Relaxed point defects in PtK3O4 (Pnnm)

Each is one defect in a periodic cell, named by the atoms that it adds and removes. Nearby atoms may have rearranged, and its site needn't be the most stable one. Unless it was free, the lattice is the bulk crystal's, which may come from another functional.

One O vacancy (K24O31Pt8, net moment 1 μB), relaxed in r2SCAN:
63
Lattice="0 11.2912 0 6.1542 -5.6456 9.0346 6.1542 5.6456 -9.0346" pbc="T T T"
O 5.921 5.718 -7.162
O 5.834 11.389 -7.154
K 6.284 8.555 -6.803
K 6.352 14.128 -6.645
O 7.709 4.025 -4.517
K 5.568 5.686 -4.517
O 4.886 8.316 -4.517
O 7.989 9.903 -4.517
K 5.616 10.991 -4.517
O 3.145 12.178 -4.517
Pt 3.08 14.061 -4.517
O 9.562 8.214 -2.697
O 3.117 2.779 -2.631
O 9.227 2.818 -2.631
O 2.996 8.418 -2.633
K 9.576 11.311 -2.642
K 6.352 2.836 -2.39
K 8.793 5.519 -2.404
K 6.284 8.555 -2.232
K 3.003 5.559 -2.098
K 3.036 11.214 -2.032
O 5.921 5.718 -1.873
O 5.834 11.389 -1.88
O 10.415 10.881 -0.178
O 6.802 1.76 -0.06
O 7.829 6.392 -0.13
Pt 6.058 0.038 -0.001
Pt 12.225 0.099 -0.014
K 9.358 2.413 -0.015
K 3.459 2.694 0.021
O 11.433 3.981 -0.026
Pt 6.071 5.745 0.014
Pt 12.213 5.683 0.001
K 3.204 8.058 0.015
K 9.613 8.34 -0.021
O 5.279 9.626 0.026
O 1.675 0.746 0.13
O 0.648 7.406 0.06
O 4.261 5.235 0.178
O 6.312 -0.028 1.88
O 6.254 5.666 1.895
K 9.19 5.568 2.032
K 9.157 -0.086 2.098
K 6.227 2.88 2.169
K 6.005 8.47 2.299
K 2.639 -0.126 2.404
O 9.15 2.773 2.633
K 3.422 5.665 2.642
O 9.271 8.425 2.631
O 3.073 8.463 2.631
O 3.407 2.569 2.697
Pt 3.1 -2.79 4.517
O 9.076 -0.992 4.517
K 6.67 0.257 4.517
Pt 9.163 2.781 4.517
Pt 3.089 2.874 4.517
O 7.275 2.892 4.517
K 6.691 5.634 4.517
O 4.658 7.366 4.517
K 6.005 -2.821 6.735
K 6.227 2.88 6.866
O 6.254 5.666 7.139
O 6.312 -0.028 7.154
